Relaxed structures: FrY2F7

One point defect at a time was put into FrY2F7: F vacancy (site 1 of 3); Y vacancy; Y interstitial. The perfect cell has 30 atoms. Its lattice was held, and the atoms relaxed.

FrY2F7 (Cmmm), relaxed in HSE06:
{"group": "Cmmm", "cell": {"a": 7.018, "b": 11.729, "c": 4.407}, "sites": [["F", "2c", 0, 0.5, 0.5], ["F", "4i", 0, 0.304, 0], ["F", "8q", 0.1887, 0.1518, 0.5], ["Fr", "2a", 0, 0, 0], ["Y", "4j", 0, 0.3099, 0.5]]}

FrY2F7 (Cmmm), relaxed in r2SCAN:
{"group": "Cmmm", "cell": {"a": 7.0, "b": 11.659, "c": 4.405}, "sites": [["F", "2c", 0, 0.5, 0.5], ["F", "4i", 0, 0.302, 0], ["F", "8q", 0.1886, 0.1505, 0.5], ["Fr", "2a", 0, 0, 0], ["Y", "4j", 0, 0.3093, 0.5]]}

A neutral F vacancy (site 1 of 3) in FrY2F7 (Cmmm), 30-atom cell, spin-polarized, relaxed in HSE06:
{"group": "C2/m", "cell": {"a": 11.267, "b": 11.729, "c": 8.287, "beta": 96.4}, "sites": [["F", "4g", 0, 0.3044, 0], ["F", "4i", 0.1673, 0.5, 0.1642], ["F", "8j", 0.0637, 0.3523, 0.3727], ["F", "8j", 0.1014, 0.1533, 0.294], ["F", "8j", 0.167, 0.2015, 0.666], ["F", "8j", 0.2281, 0.1525, 0.0406], ["Fr", "2a", 0, 0, 0], ["Fr", "4i", 0.1699, 0.5, 0.667], ["Y", "4h", 0, 0.1969, 0.5], ["Y", "8j", 0.1671, 0.3106, 0.1661]]}

A neutral F vacancy (site 1 of 3) in FrY2F7 (Cmmm), 30-atom cell, spin-polarized, relaxed in PBEsol:
{"group": "C2/m", "cell": {"a": 11.202, "b": 11.582, "c": 8.239, "beta": 96.39}, "sites": [["F", "4g", 0, 0.3007, 0], ["F", "4i", 0.1672, 0.5, 0.1617], ["F", "8j", 0.0635, 0.3537, 0.3727], ["F", "8j", 0.1014, 0.1515, 0.2944], ["F", "8j", 0.1669, 0.2043, 0.6658], ["F", "8j", 0.2282, 0.1502, 0.0411], ["Fr", "2a", 0, 0, 0], ["Fr", "4i", 0.1698, 0.5, 0.6666], ["Y", "4h", 0, 0.1974, 0.5], ["Y", "8j", 0.1672, 0.3095, 0.1659]]}

A neutral F vacancy (site 1 of 3) in FrY2F7 (Cmmm), 30-atom cell, spin-polarized, relaxed in r2SCAN:
{"group": "C2/m", "cell": {"a": 11.252, "b": 11.659, "c": 8.271, "beta": 96.29}, "sites": [["F", "4g", 0, 0.302, 0], ["F", "4i", 0.1674, 0.5, 0.1637], ["F", "8j", 0.0636, 0.3521, 0.3732], ["F", "8j", 0.1018, 0.1513, 0.2936], ["F", "8j", 0.1668, 0.2036, 0.666], ["F", "8j", 0.2281, 0.1507, 0.0405], ["Fr", "2a", 0, 0, 0], ["Fr", "4i", 0.169, 0.5, 0.6671], ["Y", "4h", 0, 0.1953, 0.5], ["Y", "8j", 0.167, 0.3096, 0.1662]]}

A neutral Y vacancy in FrY2F7 (Cmmm), 30-atom cell, spin-polarized, relaxed in HSE06:
29
Lattice="3.509 -5.8645 4.4069 3.509 5.8645 4.4069 -7.0179 0 4.4069" pbc="T T T"
F -3.47 0.008 2.323
F 1.435 -2.086 2.393
F 1.508 1.724 2.373
F 0 -3.693 4.407
Fr 0 -0.06 4.407
F 0 3.41 4.407
F -2.181 4.254 6.285
F -2.065 -3.912 6.402
F -1.435 -2.086 6.421
F -1.508 1.724 6.441
F 3.47 0.008 6.491
F 2.298 -4.116 6.576
Y 0.142 -3.684 6.61
Y 3.528 -2.202 6.634
F -3.509 0.078 6.61
F 1.211 1.749 6.645
Y 3.367 2.18 6.61
Y -3.509 2.55 6.61
Y -0.019 3.662 6.587
F 2.203 4.077 6.569
F 1.306 -1.787 6.652
F -0.518 3.406 8.545
Fr -3.089 -5.607 8.771
F -0.055 -3.613 8.821
F -3.454 2.251 8.807
Fr -0.42 0.257 8.857
F -2.991 -2.459 9.083
F -1.444 1.952 11.226
F -1.328 -1.611 11.343

A neutral Y vacancy in FrY2F7 (Cmmm), 30-atom cell, spin-polarized, relaxed in PBEsol:
29
Lattice="3.4886 -5.7909 4.382 3.4886 5.7909 4.382 -6.9771 0 4.382" pbc="T T T"
F 1.407 1.783 2.332
F -3.435 0 2.534
F 1.438 -2.099 2.554
F 0 -3.833 4.382
Fr 0 -0.009 4.382
Fr -6.387 0.107 4.394
F 0 3.442 4.382
F -1.438 -2.099 6.21
F 3.435 0 6.23
F -2.143 4.238 6.249
F -2.066 -3.969 6.369
F -1.407 1.783 6.432
F 2.281 -4.062 6.506
Y 0.125 -3.642 6.564
Y 3.492 -2.161 6.595
F 1.283 -1.737 6.562
F -3.489 0.323 6.573
F 1.207 1.729 6.64
Y 3.363 2.149 6.582
Y -3.489 2.495 6.573
Y -0.003 3.63 6.551
F 2.206 4.054 6.583
F -0.656 3.254 8.508
F -0.027 -3.395 8.74
Fr -0.59 0.107 8.752
F -3.461 2.396 8.788
F -2.833 -2.537 9.02
F -1.422 1.822 11.159
F -1.346 -1.552 11.279

A neutral Y vacancy in FrY2F7 (Cmmm), 30-atom cell, spin-polarized, relaxed in r2SCAN:
29
Lattice="3.5 -5.8297 4.4046 3.5 5.8297 4.4046 -7.0001 0 4.4046" pbc="T T T"
F 1.432 1.793 2.361
F 1.476 -2.121 2.505
F -3.44 -0.001 2.517
F 0 -3.768 4.405
Fr 0 -0.029 4.405
Fr -6.406 0.098 4.431
F 0 3.446 4.405
F -1.476 -2.121 6.305
F 3.44 -0.001 6.292
F -2.152 4.269 6.261
F -2.082 -4.001 6.372
F -1.432 1.793 6.448
F 2.285 -4.085 6.527
Y 0.119 -3.668 6.604
Y 3.503 -2.179 6.63
F 1.281 -1.756 6.632
F -3.5 0.304 6.607
Y 3.381 2.162 6.61
Y -3.5 2.536 6.607
Y -0.003 3.651 6.584
F 2.219 4.074 6.582
F 1.215 1.745 6.687
F -0.671 3.317 8.546
F -0.036 -3.456 8.794
Fr -0.594 0.098 8.782
F -3.464 2.374 8.824
F -2.829 -2.513 9.072
F -1.418 1.829 11.247
F -1.348 -1.56 11.357

A neutral Y interstitial in FrY2F7 (Cmmm), 30-atom cell, spin-polarized, relaxed in HSE06:
31
Lattice="3.509 -5.8645 4.4069 3.509 5.8645 4.4069 -7.0179 0 4.4069" pbc="T T T"
F 1.359 -1.807 2.039
F 1.359 1.807 2.039
Fr 0.573 0 4.35
F 0.187 -3.563 4.38
F 3.387 -2.286 4.436
Y -3.404 0 4.406
F 3.387 2.286 4.436
F 0.187 3.563 4.38
F -1.329 -1.745 6.52
F -1.329 1.745 6.52
Y 0.029 -3.564 6.568
Y -3.483 -2.303 6.649
Y 3.538 -2.229 6.614
F 3.53 0 6.603
Y 3.538 2.229 6.614
Y -3.483 2.303 6.649
Y 0.029 3.564 6.568
F -2.125 -4.113 6.686
F 1.37 -1.737 6.665
F 1.37 1.737 6.665
F -2.125 4.113 6.686
F 2.208 -4.063 6.776
F -3.528 0 6.806
F 2.208 4.063 6.776
F 0.035 -3.446 8.812
Fr 0.009 0 8.812
F 0.035 3.446 8.812
Fr 6.602 0 8.881
F 3.59 0 10.819
F -1.314 -1.732 10.976
F -1.314 1.732 10.976

A neutral Y interstitial in FrY2F7 (Cmmm), 30-atom cell, spin-polarized, relaxed in PBEsol:
31
Lattice="3.4886 -5.7909 4.382 3.4886 5.7909 4.382 -6.9771 0 4.382" pbc="T T T"
F 1.349 -1.766 2.013
F 1.349 1.766 2.013
Fr 0.595 0 4.326
F 0.218 -3.519 4.354
F 3.337 -2.273 4.412
Y -3.367 0 4.382
F 3.337 2.273 4.412
F 0.218 3.519 4.354
Y 0.029 -3.51 6.528
F -1.326 -1.702 6.457
F -1.326 1.702 6.457
Y 0.029 3.51 6.528
Y -3.466 -2.287 6.615
Y 3.515 -2.209 6.577
F 1.359 -1.696 6.645
F 3.506 0 6.556
F 1.359 1.696 6.645
Y 3.515 2.209 6.577
Y -3.466 2.287 6.615
F -2.111 -4.085 6.664
F -3.509 0 6.748
F -2.111 4.085 6.664
F 2.194 -4.033 6.767
F 2.194 4.033 6.767
F 0.033 -3.405 8.763
Fr 0.006 0 8.761
Fr 6.555 0 8.832
F 0.033 3.405 8.763
F 3.574 0 10.78
F -1.307 -1.688 10.894
F -1.307 1.688 10.894

A neutral Y interstitial in FrY2F7 (Cmmm), 30-atom cell, spin-polarized, relaxed in r2SCAN:
31
Lattice="3.5 -5.8297 4.4046 3.5 5.8297 4.4046 -7.0001 0 4.4046" pbc="T T T"
F 1.356 -1.782 2.009
F 1.356 1.782 2.009
Fr 0.605 0 4.345
F 0.233 -3.546 4.376
F 3.338 -2.294 4.435
Y -3.394 0 4.407
F 3.338 2.294 4.435
F 0.233 3.546 4.376
F -1.329 -1.72 6.473
F -1.329 1.72 6.473
Y 0.031 -3.538 6.563
Y -3.476 -2.299 6.648
Y 3.528 -2.224 6.61
F 3.52 0 6.583
Y 3.528 2.224 6.61
Y -3.476 2.299 6.648
Y 0.031 3.538 6.563
F -2.117 -4.109 6.716
F 1.366 -1.715 6.681
F 1.366 1.715 6.681
F -2.117 4.109 6.716
F 2.203 -4.056 6.819
F -3.518 0 6.807
F 2.203 4.056 6.819
F 0.027 -3.414 8.808
Fr 0.007 0 8.805
F 0.027 3.414 8.808
Fr 6.552 0 8.876
F 3.587 0 10.815
F -1.312 -1.706 10.949
F -1.312 1.706 10.949
